Relaxed structures from a DFT study of the aqueous cleavage of the Sb-O bond of Sb(OH)2-OSb(OH)2 (a cluster model of the native oxide of a III-V compound of Sb) by H3PO4; 3 further explicit waters

They can include metastable forms and fragments. Learned potentials proposed many of the starting structures.

The reactants' complex (13 H, 12 O, 1 P and 2 Sb atoms, singlet), relaxed in B3LYP-D4 in a continuum of water:
28
pbc="F F F"
O 1.487 -2.251 -0.625
Sb 2.744 -1.023 -1.603
O 3.615 -0.274 0.062
O 1.468 0.534 -1.562
Sb 1.628 2.218 -0.451
O 1.178 1.314 1.341
O -0.286 2.692 -0.675
O -1.927 0.513 -0.276
P -1.792 -0.606 0.75
O -2.383 -1.927 0.378
O -2.425 -0.105 2.123
O -0.24 -0.842 1.065
O -0.909 -2.619 -1.965
O -0.833 -0.082 -2.467
O -1.026 2.03 2.871
H 0.93 -1.772 0.033
H 1.98 1.101 1.849
H 4.576 -0.415 0.053
H -0.889 1.939 -0.45
H -0.205 1.89 2.341
H -1.38 0.198 -1.627
H -1.978 0.734 2.455
H 0.309 -0.002 1.185
H -0.005 -2.656 -1.567
H 0.123 0.186 -2.184
H -0.857 -1.106 -2.409
H -1.5 -2.528 -1.182
H -1.401 2.86 2.538

The products' complex (13 H, 12 O, 1 P and 2 Sb atoms, singlet), relaxed in B3LYP-D4 in a continuum of water:
28
pbc="F F F"
O 0.377 2.039 -2.259
Sb -1.597 2.327 -2.194
O -2.034 0.38 -1.771
O -1.552 2.722 -0.214
Sb 1.738 1.519 1.28
O -0.2 1.522 1.778
O 2.254 0.241 2.696
O 1.434 0.189 -0.308
P 0.957 -1.259 -0.639
O -0.611 -1.29 -0.467
O 1.487 -2.263 0.444
O 1.419 -1.687 -1.988
O 1.012 0.023 -4.156
O 0.606 -1.952 2.873
O -1.641 -0.735 2.156
H 0.712 1.417 -1.577
H -2.438 -0.072 -2.531
H -0.726 1.986 1.07
H 1.643 -0.521 2.842
H -2.321 3.246 0.069
H -1.143 -0.6 -1.009
H 1.136 -2.179 1.389
H 0.768 0.823 -3.647
H 1.168 -0.638 -3.445
H -0.321 -1.597 2.76
H 0.572 -2.686 3.504
H -1.154 0.128 2.094
H -1.543 -1.084 1.25

An intermediate (13 H, 12 O, 1 P and 2 Sb atoms, singlet), relaxed in B3LYP-D4 in a continuum of water:
28
pbc="F F F"
O 0.995 -0.359 -2.077
Sb -0.928 0.19 -2.279
O -0.349 2.137 -2.402
O -1.314 0.271 -0.32
Sb -0.905 1.405 1.256
O -1.228 3.281 -0.195
O 0.04 -0.407 2.248
O 3.456 2.223 1.256
P 2.438 1.294 0.678
O 2.697 1.214 -0.895
O 0.99 1.938 0.808
O 2.391 -0.117 1.257
O -3.089 -1.707 0.309
O 1.525 -2.268 -0.241
O -0.809 -2.763 1.292
H 1.102 -1.16 -1.491
H -0.641 2.537 -3.238
H -0.922 2.966 -1.099
H -0.325 -1.286 1.942
H 1.012 -0.394 1.952
H 2.029 0.633 -1.384
H -1.709 -2.548 0.931
H -2.173 3.487 -0.288
H -3.445 -2.066 -0.517
H 0.71 -2.526 0.239
H 1.908 -1.542 0.307
H -2.531 -0.936 0.037
H -0.928 -3.498 1.913

An intermediate (13 H, 12 O, 1 P and 2 Sb atoms, singlet), relaxed in B3LYP-D4 in a continuum of water:
28
pbc="F F F"
O 1.626 -2.34 -0.253
Sb 2.659 -1.187 -1.526
O 3.378 -0.026 -0.031
O 1.171 0.157 -1.803
Sb 0.166 2.095 -0.558
O 1.314 1.384 0.934
O -0.593 3.322 0.917
O -1.323 0.689 -0.157
P -1.508 -0.456 0.877
O -2.115 -1.695 0.325
O -2.406 0.076 2.052
O -0.064 -0.747 1.48
O -0.752 -3.064 -1.609
O -0.739 -0.975 -3.355
O -1.586 2.259 3.125
H 1.077 -1.822 0.377
H 2.136 0.946 0.581
H 4.202 0.421 -0.287
H -1.178 3.998 0.539
H -0.849 2.105 3.736
H -0.44 -1.262 -4.231
H -2.077 0.933 2.51
H 0.542 0.067 1.428
H 0.147 -2.963 -1.224
H 0.486 -0.193 -2.438
H -0.775 -1.802 -2.804
H -1.319 -2.626 -0.929
H -1.181 2.707 2.325

An intermediate (13 H, 12 O, 1 P and 2 Sb atoms, singlet), relaxed in B3LYP-D4 in a continuum of water:
28
pbc="F F F"
O 1.228 -2.7 -1.34
Sb 2.363 -1.405 -2.323
O 3.196 -0.675 -0.627
O 0.943 0.091 -2.289
Sb 0.355 1.717 -0.851
O 1.248 0.65 0.609
O -0.61 2.903 0.917
O -1.389 0.715 -0.673
P -1.854 -0.694 -0.111
O -2.363 -1.55 -1.238
O -2.786 -0.473 1.05
O -0.49 -1.384 0.425
O -1.212 -0.772 -3.535
O 0.837 0.501 3.321
O -1.714 1.383 2.72
H 0.589 -2.267 -0.725
H 2.056 0.19 0.245
H 4.035 -0.216 -0.803
H 0.025 3.479 1.374
H -0.886 0.972 3.062
H 1.065 0.558 2.362
H -2.145 0.68 2.166
H 0.19 -0.716 0.709
H -1.003 -1.55 -4.074
H 0.13 -0.201 -2.821
H 0.932 -0.438 3.544
H -1.685 -1.127 -2.731
H -1.055 2.331 1.635

A reactant or product on its own (4 H, 6 O, 1 P and 1 Sb atoms, singlet), relaxed in B3LYP-D4 in a continuum of water:
12
pbc="F F F"
O 0.008 2.986 0.513
P 0.118 1.545 0.222
O 0.4 1.298 -1.323
O 1.328 0.895 1.022
O -1.139 0.683 0.572
Sb -1.38 -1.365 0.313
O -0.522 -1.226 -1.506
O 0.487 -1.66 1.015
H 0.158 0.37 -1.601
H 1.231 -0.095 1.1
H -1.17 -1.354 -2.221
H 0.481 -2.075 1.895
